Relaxed structures: Pnma Ni3B(010) on F-43m GaN(110)

3 cells of Ni3B(010) on 5 of GaN(110), with [001] along [001]; the film is strained by +3.9% and +3.1% in the plane and −3.0% along its normal. The learned potential PET-MAD placed the film on the substrate, for up to three pairs of terminations. DFT then relaxed up to 6 Å on each side of the interface, with the rest of the substrate held and the rest of the film rigid, and the same atoms of each slab alone.

The interface (24 B, 60 Ga, 60 N and 72 Ni atoms), relaxed in r2SCAN+rVV10:
216
Lattice="0 4.4965 0 -15.8976 0 0 0 0 44.8" pbc="T T F"
N -15.895 3.362 7.107
N -12.715 3.362 7.107
N -9.536 3.362 7.107
N -6.356 3.362 7.107
N -3.177 3.362 7.107
Ga -14.306 2.466 7.335
Ga -11.126 2.466 7.335
Ga -7.947 2.466 7.335
Ga -4.767 2.466 7.335
Ga -1.588 2.466 7.335
Ga -15.896 0.015 8.665
Ga -12.716 0.015 8.665
Ga -9.537 0.015 8.665
Ga -6.357 0.015 8.665
Ga -3.177 0.015 8.665
N -14.306 1.116 8.705
N -11.127 1.116 8.705
N -7.947 1.116 8.705
N -4.768 1.116 8.705
N -1.588 1.116 8.705
Ga -14.307 2.258 10.317
Ga -11.127 2.258 10.317
Ga -7.948 2.258 10.317
Ga -4.768 2.258 10.317
Ga -1.589 2.258 10.317
N -12.717 3.382 10.29
N -9.538 3.382 10.29
N -6.358 3.382 10.29
N -3.179 3.382 10.29
N 0.001 3.382 10.29
Ga -12.718 0 11.883
Ga -9.539 0 11.883
Ga -6.359 0 11.883
Ga -3.179 0 11.883
Ga 0 0 11.883
N -14.308 1.124 11.883
N -11.128 1.124 11.883
N -7.949 1.124 11.883
N -4.769 1.124 11.883
N -1.59 1.124 11.883
Ga -14.308 2.248 13.473
Ga -11.128 2.248 13.473
Ga -7.949 2.248 13.473
Ga -4.769 2.248 13.473
Ga -1.59 2.248 13.473
N -12.718 3.372 13.473
N -9.539 3.372 13.473
N -6.359 3.372 13.473
N -3.179 3.372 13.473
N 0 3.372 13.473
Ga -12.718 0 15.062
Ga -9.539 0 15.062
Ga -6.359 0 15.062
Ga -3.179 0 15.062
Ga 0 0 15.062
N -14.308 1.124 15.062
N -11.128 1.124 15.062
N -7.949 1.124 15.062
N -4.769 1.124 15.062
N -1.59 1.124 15.062
Ga -14.308 2.248 16.652
Ga -11.128 2.248 16.652
Ga -7.949 2.248 16.652
Ga -4.769 2.248 16.652
Ga -1.59 2.248 16.652
N -12.718 3.372 16.652
N -9.539 3.372 16.652
N -6.359 3.372 16.652
N -3.179 3.372 16.652
N 0 3.372 16.652
Ga -12.718 0 18.242
Ga -9.539 0 18.242
Ga -6.359 0 18.242
Ga -3.179 0 18.242
Ga 0 0 18.242
N -14.308 1.124 18.242
N -11.128 1.124 18.242
N -7.949 1.124 18.242
N -4.769 1.124 18.242
N -1.59 1.124 18.242
Ga -14.305 2.246 19.823
Ga -1.591 2.249 19.818
Ga -11.126 2.252 19.818
Ga -7.945 2.254 19.82
Ga -4.766 2.251 19.832
N -12.716 3.369 19.825
N -9.534 3.374 19.832
N -6.354 3.377 19.84
N -3.181 3.374 19.833
N 0.001 3.365 19.826
Ga -9.537 0.012 21.417
Ga -6.348 0.017 21.425
Ga -3.178 0.003 21.427
N -14.306 1.099 21.392
N -11.122 1.124 21.39
N -7.94 1.127 21.4
N -4.765 1.131 21.428
N -1.589 1.116 21.387
Ga -12.707 4.493 21.416
Ga -0.003 4.489 21.412
Ga -14.301 2.217 22.97
Ga -11.122 2.248 22.983
Ga -4.765 2.243 23.027
Ga -1.597 2.243 22.972
Ga -7.931 2.276 22.961
N -15.886 3.33 22.994
N -12.722 3.332 22.978
N -9.523 3.373 23.011
N -6.341 3.395 23.026
N -3.185 3.361 23.011
N -11.147 0.979 24.414
N -1.575 1.003 24.422
N -14.293 1.084 24.538
Ga -9.486 0.019 24.626
N -7.921 1.228 24.552
Ga -15.867 4.444 24.583
Ga -12.752 4.37 24.638
N -4.76 1.159 24.652
Ga -6.409 4.352 24.711
Ga -3.172 4.433 24.68
Ni -6.312 1.895 25.945
Ni -14.184 2.395 25.93
Ni -1.133 1.799 26.047
Ni -8.777 2.394 25.963
Ni -3.82 2.395 25.962
Ni -11.441 1.723 26.074
Ni -14.958 0.312 27.031
Ni -1.781 3.921 27.03
Ni -9.615 0.333 27.117
Ni -4.326 0.297 27.116
B -15.777 2.989 27.12
Ni -12.35 3.858 27.059
Ni -7.019 3.922 27.1
B -13.066 1.287 27.248
B -10.429 3.016 27.154
B -5.21 2.997 27.222
B -7.766 1.297 27.301
B -2.546 1.297 27.279
Ni -14.201 2.582 28.326
Ni -6.172 1.69 28.38
Ni -11.484 1.761 28.399
Ni -0.886 1.763 28.367
Ni -8.889 2.592 28.356
Ni -3.571 2.607 28.355
Ni -13.396 0.329 29.089
Ni -8.093 0.334 29.126
Ni -2.785 0.334 29.113
Ni -10.775 3.992 29.108
Ni -5.465 3.955 29.126
Ni -0.165 4.002 29.08
B -11.836 0.802 30.321
B -6.516 0.8 30.329
B -1.222 0.799 30.321
Ni -15.247 1.601 30.322
Ni -9.953 1.596 30.334
Ni -4.639 1.59 30.33
Ni -12.622 2.727 30.322
Ni -7.319 2.71 30.316
Ni -2.003 2.723 30.325
B -14.492 3.533 30.298
B -9.19 3.526 30.317
B -3.876 3.52 30.323
Ni -13.414 0.341 31.508
Ni -8.115 0.341 31.508
Ni -2.816 0.341 31.508
Ni -10.767 3.969 31.509
Ni -5.468 3.969 31.509
Ni -0.169 3.969 31.509
Ni -11.519 1.728 32.279
Ni -6.22 1.728 32.279
Ni -0.92 1.728 32.279
Ni -14.163 2.597 32.278
Ni -8.864 2.597 32.278
Ni -3.565 2.597 32.278
Ni -14.969 0.471 33.452
Ni -9.67 0.471 33.452
Ni -4.37 0.471 33.452
B -13.106 1.269 33.472
B -7.807 1.269 33.472
B -2.507 1.269 33.472
B -15.754 3.049 33.472
B -10.455 3.049 33.472
B -5.156 3.049 33.472
Ni -12.315 3.852 33.455
Ni -7.016 3.852 33.455
Ni -1.717 3.852 33.455
Ni -11.519 1.726 34.68
Ni -6.22 1.726 34.68
Ni -0.92 1.726 34.68
Ni -14.168 2.595 34.68
Ni -8.868 2.595 34.68
Ni -3.569 2.595 34.68
Ni -13.422 0.353 35.388
Ni -8.122 0.353 35.388
Ni -2.823 0.353 35.388
Ni -10.772 3.969 35.39
Ni -5.473 3.969 35.39
Ni -0.173 3.969 35.39
B -11.82 0.788 36.597
B -6.52 0.788 36.597
B -1.221 0.788 36.597
B -14.471 3.537 36.6
B -9.172 3.537 36.6
B -3.873 3.537 36.6
Ni -15.271 1.668 36.685
Ni -9.971 1.668 36.685
Ni -4.672 1.668 36.685
Ni -12.623 2.653 36.686
Ni -7.324 2.653 36.686
Ni -2.025 2.653 36.686
Ni -13.403 0.292 37.705
Ni -8.104 0.292 37.705
Ni -2.804 0.292 37.705
Ni -10.759 4.03 37.706
Ni -5.46 4.03 37.706
Ni -0.161 4.03 37.706

The strained slab of Pnma Ni3B(010) alone (24 B and 72 Ni atoms), relaxed in r2SCAN+rVV10:
96
Lattice="0 4.4965 0 -15.8976 0 0 0 0 25.6" pbc="T T F"
Ni -11.517 1.764 6.98
Ni -6.217 1.763 6.98
Ni -0.918 1.762 6.98
Ni -14.164 2.54 6.981
Ni -8.865 2.539 6.981
Ni -3.568 2.539 6.981
Ni -14.956 0.39 8.012
Ni -9.657 0.389 8.012
Ni -4.357 0.389 8.012
Ni -12.306 3.913 8.012
Ni -7.007 3.913 8.013
Ni -1.708 3.912 8.012
B -13.109 1.267 8.076
B -7.81 1.267 8.076
B -2.511 1.267 8.076
B -15.759 3.035 8.075
B -10.46 3.035 8.075
B -5.161 3.035 8.076
Ni -11.504 1.721 9.298
Ni -6.205 1.72 9.298
Ni -0.906 1.722 9.299
Ni -14.157 2.581 9.299
Ni -8.857 2.581 9.299
Ni -3.557 2.581 9.299
Ni -13.395 0.335 10.012
Ni -8.097 0.334 10.012
Ni -2.797 0.335 10.012
Ni -10.746 3.968 10.013
Ni -5.446 3.968 10.013
Ni -0.148 3.969 10.013
B -11.815 0.792 11.222
B -6.516 0.792 11.222
B -1.217 0.792 11.222
Ni -15.24 1.584 11.237
Ni -9.941 1.584 11.237
Ni -4.641 1.584 11.237
Ni -12.591 2.717 11.233
Ni -7.292 2.717 11.233
Ni -1.992 2.718 11.234
B -14.466 3.511 11.221
B -9.167 3.511 11.221
B -3.867 3.511 11.221
Ni -13.402 0.335 12.416
Ni -8.103 0.335 12.416
Ni -2.804 0.335 12.416
Ni -10.755 3.963 12.416
Ni -5.456 3.963 12.416
Ni -0.157 3.963 12.416
Ni -11.507 1.722 13.187
Ni -6.208 1.722 13.187
Ni -0.909 1.722 13.187
Ni -14.152 2.591 13.186
Ni -8.853 2.591 13.186
Ni -3.553 2.591 13.186
Ni -14.957 0.465 14.359
Ni -9.658 0.465 14.359
Ni -4.359 0.465 14.359
B -13.094 1.264 14.38
B -7.795 1.264 14.38
B -2.496 1.264 14.38
B -15.742 3.043 14.38
B -10.443 3.043 14.38
B -5.144 3.043 14.38
Ni -12.304 3.846 14.362
Ni -7.005 3.846 14.362
Ni -1.705 3.846 14.362
Ni -11.507 1.721 15.588
Ni -6.208 1.721 15.588
Ni -0.909 1.721 15.588
Ni -14.156 2.589 15.588
Ni -8.857 2.589 15.588
Ni -3.558 2.589 15.588
Ni -13.41 0.347 16.296
Ni -8.111 0.347 16.296
Ni -2.812 0.347 16.296
Ni -10.76 3.963 16.298
Ni -5.461 3.963 16.298
Ni -0.162 3.963 16.298
B -11.808 0.782 17.505
B -6.509 0.782 17.505
B -1.21 0.782 17.505
B -14.46 3.531 17.508
B -9.16 3.531 17.508
B -3.861 3.531 17.508
Ni -15.259 1.663 17.593
Ni -9.96 1.663 17.593
Ni -4.661 1.663 17.593
Ni -12.612 2.648 17.594
Ni -7.313 2.648 17.594
Ni -2.014 2.648 17.594
Ni -13.391 0.286 18.612
Ni -8.092 0.286 18.612
Ni -2.793 0.286 18.612
Ni -10.748 4.025 18.614
Ni -5.449 4.025 18.614
Ni -0.149 4.025 18.614

The interface (24 B, 60 Ga, 60 N and 72 Ni atoms), relaxed in r2SCAN+rVV10:
216
Lattice="0 4.4965 0 -15.8976 0 0 0 0 44.8" pbc="T T F"
N -15.895 3.362 7.259
N -12.715 3.362 7.259
N -9.536 3.362 7.259
N -6.356 3.362 7.259
N -3.177 3.362 7.259
Ga -14.306 2.466 7.488
Ga -11.126 2.466 7.488
Ga -7.947 2.466 7.488
Ga -4.767 2.466 7.488
Ga -1.588 2.466 7.488
Ga -15.896 0.015 8.817
Ga -12.716 0.015 8.817
Ga -9.537 0.015 8.817
Ga -6.357 0.015 8.817
Ga -3.177 0.015 8.817
N -14.306 1.116 8.857
N -11.127 1.116 8.857
N -7.947 1.116 8.857
N -4.768 1.116 8.857
N -1.588 1.116 8.857
N -12.717 3.382 10.442
N -9.538 3.382 10.442
N -6.358 3.382 10.442
N -3.179 3.382 10.442
N 0.001 3.382 10.442
Ga -14.307 2.258 10.469
Ga -11.127 2.258 10.469
Ga -7.948 2.258 10.469
Ga -4.768 2.258 10.469
Ga -1.589 2.258 10.469
Ga -12.718 0 12.035
Ga -9.539 0 12.035
Ga -6.359 0 12.035
Ga -3.179 0 12.035
Ga 0 0 12.035
N -14.308 1.124 12.035
N -11.128 1.124 12.035
N -7.949 1.124 12.035
N -4.769 1.124 12.035
N -1.59 1.124 12.035
Ga -14.308 2.248 13.625
Ga -11.128 2.248 13.625
Ga -7.949 2.248 13.625
Ga -4.769 2.248 13.625
Ga -1.59 2.248 13.625
N -12.718 3.372 13.625
N -9.539 3.372 13.625
N -6.359 3.372 13.625
N -3.179 3.372 13.625
N 0 3.372 13.625
Ga -12.718 0 15.214
Ga -9.539 0 15.214
Ga -6.359 0 15.214
Ga -3.179 0 15.214
Ga 0 0 15.214
N -14.308 1.124 15.214
N -11.128 1.124 15.214
N -7.949 1.124 15.214
N -4.769 1.124 15.214
N -1.59 1.124 15.214
Ga -14.308 2.248 16.804
Ga -11.128 2.248 16.804
Ga -7.949 2.248 16.804
Ga -4.769 2.248 16.804
Ga -1.59 2.248 16.804
N -12.718 3.372 16.804
N -9.539 3.372 16.804
N -6.359 3.372 16.804
N -3.179 3.372 16.804
N 0 3.372 16.804
Ga -12.718 0 18.394
Ga -9.539 0 18.394
Ga -6.359 0 18.394
Ga -3.179 0 18.394
Ga 0 0 18.394
N -14.308 1.124 18.394
N -11.128 1.124 18.394
N -7.949 1.124 18.394
N -4.769 1.124 18.394
N -1.59 1.124 18.394
Ga -14.306 2.248 19.98
Ga -4.767 2.248 19.991
Ga -11.129 2.258 19.968
Ga -7.945 2.255 19.977
Ga -1.591 2.251 19.969
N -12.719 3.373 19.974
N -9.533 3.376 19.977
N -6.353 3.376 19.992
N -3.184 3.372 19.98
N -0.001 3.366 19.972
N -11.128 1.134 21.542
N -1.595 1.114 21.539
Ga -12.715 0.005 21.559
Ga -9.541 0.024 21.55
Ga -6.347 0.014 21.573
Ga -0.002 0 21.55
N -14.311 1.111 21.562
N -7.935 1.129 21.569
N -4.765 1.131 21.604
Ga -3.18 4.495 21.566
Ga -1.591 2.238 23.121
Ga -11.131 2.273 23.13
Ga -7.938 2.274 23.139
N -12.741 3.349 23.12
N -0.001 3.337 23.108
N -9.52 3.38 23.117
N -3.184 3.356 23.141
Ga -14.318 2.224 23.159
Ga -4.754 2.233 23.216
N -6.332 3.383 23.168
N -11.149 1.006 24.562
N -1.566 1.034 24.609
Ga -15.891 4.383 24.723
Ga -12.789 4.43 24.744
Ga -9.498 4.465 24.734
N -14.336 1.135 24.783
N -7.936 1.28 24.786
Ga -6.387 4.347 24.817
Ga -3.126 4.407 24.789
N -4.75 1.185 24.915
Ni -6.441 1.817 26.13
Ni -14.336 2.567 26.099
Ni -11.411 1.674 26.248
Ni -1.117 1.799 26.243
Ni -8.895 2.387 26.173
Ni -3.734 2.467 26.183
Ni -4.56 0.227 26.829
Ni -14.973 0.33 26.887
Ni -1.843 3.983 26.91
Ni -9.666 0.166 27.05
Ni -12.329 3.846 26.987
Ni -7.098 3.946 27.018
B -11.295 0.704 28.132
B -6.027 0.751 28.136
B -0.704 0.76 28.084
Ni -13.128 1.574 28.074
Ni -5.271 2.629 28.102
Ni -15.852 2.695 28.113
B -13.967 3.463 28.069
B -3.405 3.454 28.052
Ni -7.868 1.521 28.194
Ni -2.593 1.556 28.154
Ni -10.494 2.611 28.186
B -8.649 3.392 28.18
Ni -15.02 0.282 29.295
Ni -4.426 0.268 29.276
Ni -12.397 3.932 29.343
Ni -1.801 3.932 29.307
Ni -9.732 0.271 29.384
Ni -7.062 3.908 29.371
Ni -11.623 1.673 30.098
Ni -6.285 1.666 30.105
Ni -0.994 1.686 30.079
Ni -14.261 2.52 30.073
Ni -8.957 2.528 30.12
Ni -3.678 2.536 30.088
Ni -13.462 0.405 31.29
Ni -8.163 0.405 31.29
Ni -2.864 0.405 31.29
B -15.319 1.209 31.29
B -10.019 1.209 31.29
B -4.72 1.209 31.29
B -12.676 2.983 31.289
B -7.377 2.983 31.289
B -2.078 2.983 31.289
Ni -10.818 3.804 31.29
Ni -5.519 3.804 31.29
Ni -0.219 3.804 31.29
Ni -11.608 1.664 32.49
Ni -6.309 1.664 32.49
Ni -1.01 1.664 32.49
Ni -14.261 2.532 32.491
Ni -8.962 2.532 32.491
Ni -3.663 2.532 32.491
Ni -15.013 0.277 33.262
Ni -9.713 0.277 33.262
Ni -4.414 0.277 33.262
Ni -12.358 3.904 33.261
Ni -7.059 3.904 33.261
Ni -1.759 3.904 33.261
B -11.307 0.749 34.44
B -6.008 0.749 34.44
B -0.709 0.749 34.44
B -13.955 3.44 34.441
B -8.656 3.44 34.441
B -3.356 3.44 34.441
Ni -13.154 1.563 34.494
Ni -7.855 1.563 34.494
Ni -2.555 1.563 34.494
Ni -15.799 2.623 34.497
Ni -10.5 2.623 34.497
Ni -5.2 2.623 34.497
Ni -15.025 0.285 35.612
Ni -9.726 0.285 35.612
Ni -4.427 0.285 35.612
Ni -12.373 3.901 35.613
Ni -7.074 3.901 35.613
Ni -1.774 3.901 35.613
Ni -11.634 1.635 36.583
Ni -6.335 1.635 36.583
Ni -1.036 1.635 36.583
Ni -14.282 2.552 36.583
Ni -8.983 2.552 36.583
Ni -3.684 2.552 36.583
B -15.291 1.117 37.437
B -9.992 1.117 37.437
B -4.693 1.117 37.437
B -12.639 3.071 37.437
B -7.34 3.071 37.437
B -2.041 3.071 37.437
Ni -13.499 0.352 37.563
Ni -8.2 0.352 37.563
Ni -2.901 0.352 37.563
Ni -10.846 3.832 37.562
Ni -5.547 3.832 37.562
Ni -0.248 3.832 37.562

The strained slab of Pnma Ni3B(010) alone (24 B and 72 Ni atoms), relaxed in r2SCAN+rVV10:
96
Lattice="0 4.4965 0 -15.8976 0 0 0 0 25.6" pbc="T T F"
Ni -11.624 1.733 7.181
Ni -6.322 1.731 7.18
Ni -1.023 1.73 7.18
Ni -14.266 2.525 7.18
Ni -8.97 2.528 7.18
Ni -3.671 2.527 7.18
Ni -15.024 0.287 7.746
Ni -9.726 0.29 7.747
Ni -4.426 0.289 7.747
Ni -12.373 3.971 7.746
Ni -7.074 3.97 7.746
Ni -1.775 3.969 7.746
B -11.304 0.759 8.942
B -6.005 0.758 8.941
B -0.705 0.757 8.941
B -13.952 3.498 8.94
B -8.654 3.5 8.94
B -3.354 3.499 8.94
Ni -13.191 1.53 9.004
Ni -7.89 1.532 9.002
Ni -2.59 1.532 9.002
Ni -15.838 2.724 8.999
Ni -10.539 2.724 9
Ni -5.24 2.725 9
Ni -15.033 0.318 10.17
Ni -9.733 0.318 10.17
Ni -4.434 0.318 10.17
Ni -12.384 3.935 10.171
Ni -7.085 3.936 10.17
Ni -1.786 3.936 10.17
Ni -11.615 1.693 10.93
Ni -6.316 1.693 10.93
Ni -1.017 1.693 10.93
Ni -14.271 2.564 10.931
Ni -8.971 2.563 10.93
Ni -3.672 2.563 10.93
Ni -13.467 0.432 12.124
Ni -8.168 0.432 12.124
Ni -2.869 0.432 12.124
B -15.324 1.236 12.124
B -10.025 1.236 12.124
B -4.725 1.236 12.124
B -12.681 3.01 12.123
B -7.382 3.01 12.123
B -2.083 3.01 12.123
Ni -10.823 3.83 12.124
Ni -5.524 3.83 12.124
Ni -0.224 3.83 12.124
Ni -11.614 1.69 13.324
Ni -6.314 1.69 13.324
Ni -1.015 1.69 13.324
Ni -14.266 2.559 13.325
Ni -8.967 2.559 13.325
Ni -3.668 2.559 13.325
Ni -15.018 0.303 14.096
Ni -9.719 0.303 14.096
Ni -4.419 0.303 14.096
Ni -12.363 3.931 14.095
Ni -7.064 3.931 14.095
Ni -1.765 3.931 14.095
B -11.313 0.775 15.274
B -6.013 0.775 15.274
B -0.714 0.775 15.274
Ni -13.159 1.589 15.329
Ni -7.86 1.589 15.329
Ni -2.561 1.589 15.329
Ni -15.804 2.649 15.331
Ni -10.505 2.649 15.331
Ni -5.206 2.649 15.331
B -13.96 3.467 15.276
B -8.661 3.467 15.276
B -3.361 3.467 15.276
Ni -15.03 0.312 16.447
Ni -9.731 0.312 16.447
Ni -4.432 0.312 16.447
Ni -12.378 3.928 16.447
Ni -7.079 3.928 16.447
Ni -1.779 3.928 16.447
Ni -11.639 1.662 17.417
Ni -6.34 1.662 17.417
Ni -1.041 1.662 17.417
Ni -14.288 2.578 17.417
Ni -8.988 2.578 17.417
Ni -3.689 2.578 17.417
B -15.297 1.144 18.271
B -9.997 1.144 18.271
B -4.698 1.144 18.271
B -12.644 3.098 18.271
B -7.345 3.098 18.271
B -2.046 3.098 18.271
Ni -13.504 0.379 18.397
Ni -8.205 0.379 18.397
Ni -2.906 0.379 18.397
Ni -10.851 3.858 18.397
Ni -5.552 3.858 18.397
Ni -0.253 3.858 18.397

The interface (24 B, 60 Ga, 60 N and 72 Ni atoms), relaxed in r2SCAN+rVV10:
216
Lattice="0 4.4965 0 -15.8976 0 0 0 0 44.8" pbc="T T F"
N -15.895 3.362 7.207
N -12.715 3.362 7.207
N -9.536 3.362 7.207
N -6.356 3.362 7.207
N -3.177 3.362 7.207
Ga -14.306 2.466 7.435
Ga -11.126 2.466 7.435
Ga -7.947 2.466 7.435
Ga -4.767 2.466 7.435
Ga -1.588 2.466 7.435
Ga -15.896 0.015 8.765
Ga -12.716 0.015 8.765
Ga -9.537 0.015 8.765
Ga -6.357 0.015 8.765
Ga -3.177 0.015 8.765
N -14.306 1.116 8.805
N -11.127 1.116 8.805
N -7.947 1.116 8.805
N -4.768 1.116 8.805
N -1.588 1.116 8.805
Ga -14.307 2.258 10.417
Ga -11.127 2.258 10.417
Ga -7.948 2.258 10.417
Ga -4.768 2.258 10.417
Ga -1.589 2.258 10.417
N -12.717 3.382 10.39
N -9.538 3.382 10.39
N -6.358 3.382 10.39
N -3.179 3.382 10.39
N 0.001 3.382 10.39
Ga -12.718 0 11.983
Ga -9.539 0 11.983
Ga -6.359 0 11.983
Ga -3.179 0 11.983
Ga 0 0 11.983
N -14.308 1.124 11.983
N -11.128 1.124 11.983
N -7.949 1.124 11.983
N -4.769 1.124 11.983
N -1.59 1.124 11.983
Ga -14.308 2.248 13.572
Ga -11.128 2.248 13.572
Ga -7.949 2.248 13.572
Ga -4.769 2.248 13.572
Ga -1.59 2.248 13.572
N -12.718 3.372 13.572
N -9.539 3.372 13.572
N -6.359 3.372 13.572
N -3.179 3.372 13.572
N 0 3.372 13.572
Ga -12.718 0 15.162
Ga -9.539 0 15.162
Ga -6.359 0 15.162
Ga -3.179 0 15.162
Ga 0 0 15.162
N -14.308 1.124 15.162
N -11.128 1.124 15.162
N -7.949 1.124 15.162
N -4.769 1.124 15.162
N -1.59 1.124 15.162
Ga -14.308 2.248 16.752
Ga -11.128 2.248 16.752
Ga -7.949 2.248 16.752
Ga -4.769 2.248 16.752
Ga -1.59 2.248 16.752
N -12.718 3.372 16.752
N -9.539 3.372 16.752
N -6.359 3.372 16.752
N -3.179 3.372 16.752
N 0 3.372 16.752
Ga -12.718 0 18.342
Ga -9.539 0 18.342
Ga -6.359 0 18.342
Ga -3.179 0 18.342
Ga 0 0 18.342
N -14.308 1.124 18.342
N -11.128 1.124 18.342
N -7.949 1.124 18.342
N -4.769 1.124 18.342
N -1.59 1.124 18.342
Ga -14.306 2.249 19.926
Ga -7.942 2.245 19.937
Ga -1.583 2.247 19.932
Ga -11.125 2.255 19.915
Ga -4.761 2.254 19.915
N -15.894 3.371 19.927
N -12.714 3.373 19.929
N -9.529 3.374 19.937
N -6.358 3.37 19.928
N -3.171 3.372 19.927
Ga -12.721 0.008 21.518
Ga -9.521 0.009 21.52
Ga -6.342 0 21.512
Ga -3.163 0.007 21.515
N -14.308 1.119 21.503
N -11.116 1.118 21.487
N -7.931 1.127 21.545
N -4.76 1.115 21.477
N -1.576 1.123 21.522
Ga -15.893 4.489 21.518
Ga -11.137 2.27 23.034
Ga -14.307 2.234 23.103
Ga -4.732 2.236 23.059
Ga -1.592 2.243 23.114
Ga -7.897 2.255 23.134
N -9.507 3.343 23.102
N -12.724 3.363 23.087
N -6.323 3.372 23.103
N -3.16 3.352 23.07
N -0.003 3.358 23.103
N -11.131 1.037 24.52
N -4.653 1.135 24.587
N -14.317 1.126 24.662
N -7.901 1.098 24.732
N -1.647 1.058 24.668
Ga -9.48 4.364 24.736
Ga -15.889 4.481 24.7
Ga -6.194 4.486 24.705
Ga -3.241 4.31 24.758
Ga -12.847 4.359 24.784
B -11.241 1.673 25.759
B -1.952 1.411 26.056
B -7.631 1.482 26.146
Ni -4.138 2.205 26.186
Ni -14.301 2.256 26.249
Ni -9.461 2.423 26.421
Ni -6.755 3.229 26.646
Ni -1.452 3.258 26.559
Ni -11.981 3.201 26.658
B -15.485 3.736 26.672
B -4.963 3.921 26.657
B -10.26 4.115 26.832
Ni -3.255 0.08 27.307
Ni -6.021 0.953 27.426
Ni -8.537 0.145 27.473
Ni -0.544 0.912 27.464
Ni -13.876 4.455 27.53
Ni -11.304 0.985 27.602
Ni -2.571 2.2 28.309
Ni -13.231 2.194 28.448
Ni -7.928 2.256 28.388
Ni -15.696 3.047 28.441
Ni -5.019 3.055 28.408
Ni -10.393 3.156 28.538
Ni -4.375 0.881 29.483
B -0.954 1.738 29.518
B -6.227 1.769 29.505
Ni -6.978 4.346 29.491
Ni -1.712 4.34 29.464
Ni -12.319 4.366 29.537
Ni -14.99 0.911 29.56
Ni -9.685 0.94 29.567
B -11.554 1.796 29.603
B -3.531 3.514 29.607
B -14.169 3.553 29.619
B -8.831 3.562 29.677
Ni -2.499 2.183 30.738
Ni -13.111 2.205 30.802
Ni -7.773 2.198 30.763
Ni -5.173 3.048 30.77
Ni -15.787 3.051 30.792
Ni -10.476 3.056 30.838
Ni -11.219 0.81 31.53
Ni -5.92 0.81 31.53
Ni -0.621 0.81 31.53
Ni -13.874 4.437 31.531
Ni -8.574 4.437 31.531
Ni -3.275 4.437 31.531
B -12.805 1.26 32.731
B -7.505 1.26 32.731
B -2.206 1.26 32.731
Ni -14.663 2.081 32.73
Ni -9.363 2.081 32.73
Ni -4.064 2.081 32.73
Ni -12.021 3.18 32.731
Ni -6.722 3.18 32.731
Ni -1.423 3.18 32.731
B -15.463 3.983 32.731
B -10.164 3.983 32.731
B -4.865 3.983 32.731
Ni -11.215 0.821 33.923
Ni -5.916 0.821 33.923
Ni -0.616 0.821 33.923
Ni -13.869 4.435 33.923
Ni -8.57 4.435 33.923
Ni -3.271 4.435 33.923
Ni -13.116 2.182 34.682
Ni -7.817 2.182 34.682
Ni -2.518 2.182 34.682
Ni -15.768 3.072 34.682
Ni -10.468 3.072 34.682
Ni -5.169 3.072 34.682
Ni -14.955 0.973 35.847
Ni -9.656 0.973 35.847
Ni -4.356 0.973 35.847
Ni -12.309 4.28 35.846
Ni -7.01 4.28 35.846
Ni -1.711 4.28 35.846
B -11.542 1.75 35.894
B -6.243 1.75 35.894
B -0.943 1.75 35.894
B -14.193 3.501 35.895
B -8.893 3.501 35.895
B -3.594 3.501 35.895
Ni -13.119 2.215 37.107
Ni -7.82 2.215 37.107
Ni -2.521 2.215 37.107
Ni -15.769 3.031 37.108
Ni -10.469 3.031 37.108
Ni -5.17 3.031 37.108
Ni -11.22 0.776 37.65
Ni -5.921 0.776 37.65
Ni -0.622 0.776 37.65
Ni -13.871 4.471 37.652
Ni -8.572 4.471 37.652
Ni -3.272 4.471 37.652

The strained slab of Pnma Ni3B(010) alone (24 B and 72 Ni atoms), relaxed in r2SCAN+rVV10:
96
Lattice="0 4.4965 0 -15.8976 0 0 0 0 25.6" pbc="T T F"
Ni -14.591 1.964 7.223
Ni -9.291 1.965 7.223
Ni -3.992 1.964 7.223
Ni -11.941 3.014 7.223
Ni -6.642 3.015 7.222
Ni -1.343 3.014 7.222
B -12.769 1.221 7.307
B -7.47 1.222 7.307
B -2.171 1.222 7.307
B -15.419 3.757 7.306
B -10.12 3.757 7.307
B -4.82 3.757 7.307
Ni -11.127 0.7 8.183
Ni -5.829 0.7 8.183
Ni -0.529 0.699 8.182
Ni -13.777 4.279 8.183
Ni -8.478 4.279 8.182
Ni -3.178 4.279 8.183
Ni -13.038 2.04 9.156
Ni -7.738 2.041 9.156
Ni -2.438 2.04 9.156
Ni -15.688 2.939 9.156
Ni -10.388 2.939 9.156
Ni -5.09 2.939 9.156
Ni -14.895 0.779 10.262
Ni -9.595 0.78 10.262
Ni -4.296 0.78 10.262
B -11.453 1.59 10.325
B -6.154 1.59 10.325
B -0.854 1.59 10.325
B -14.103 3.388 10.325
B -8.804 3.388 10.326
B -3.505 3.388 10.326
Ni -12.246 4.2 10.263
Ni -6.947 4.2 10.264
Ni -1.647 4.2 10.264
Ni -13.045 2.061 11.521
Ni -7.746 2.06 11.52
Ni -2.447 2.06 11.521
Ni -15.697 2.918 11.52
Ni -10.398 2.918 11.52
Ni -5.099 2.918 11.52
Ni -11.155 0.676 12.264
Ni -5.856 0.676 12.264
Ni -0.557 0.676 12.264
Ni -13.81 4.303 12.266
Ni -8.511 4.303 12.266
Ni -3.212 4.303 12.266
B -12.741 1.126 13.466
B -7.442 1.126 13.466
B -2.142 1.126 13.466
Ni -14.599 1.947 13.465
Ni -9.3 1.947 13.465
Ni -4.001 1.947 13.465
Ni -11.958 3.046 13.465
Ni -6.659 3.046 13.465
Ni -1.359 3.046 13.465
B -15.4 3.849 13.466
B -10.101 3.849 13.466
B -4.801 3.849 13.466
Ni -11.151 0.687 14.658
Ni -5.852 0.687 14.658
Ni -0.553 0.687 14.658
Ni -13.806 4.301 14.657
Ni -8.507 4.301 14.657
Ni -3.207 4.301 14.657
Ni -13.052 2.048 15.417
Ni -7.753 2.048 15.417
Ni -2.454 2.048 15.417
Ni -15.704 2.938 15.417
Ni -10.405 2.938 15.417
Ni -5.105 2.938 15.417
Ni -14.891 0.84 16.582
Ni -9.592 0.84 16.582
Ni -4.293 0.84 16.582
B -11.478 1.616 16.629
B -6.179 1.616 16.629
B -0.88 1.616 16.629
B -14.129 3.367 16.63
B -8.83 3.367 16.63
B -3.531 3.367 16.63
Ni -12.246 4.146 16.581
Ni -6.947 4.146 16.581
Ni -1.647 4.146 16.581
Ni -13.056 2.081 17.842
Ni -7.756 2.081 17.842
Ni -2.457 2.081 17.842
Ni -15.705 2.897 17.843
Ni -10.406 2.897 17.843
Ni -5.107 2.897 17.843
Ni -11.157 0.642 18.384
Ni -5.857 0.642 18.384
Ni -0.558 0.642 18.384
Ni -13.807 4.337 18.386
Ni -8.508 4.337 18.386
Ni -3.209 4.337 18.386
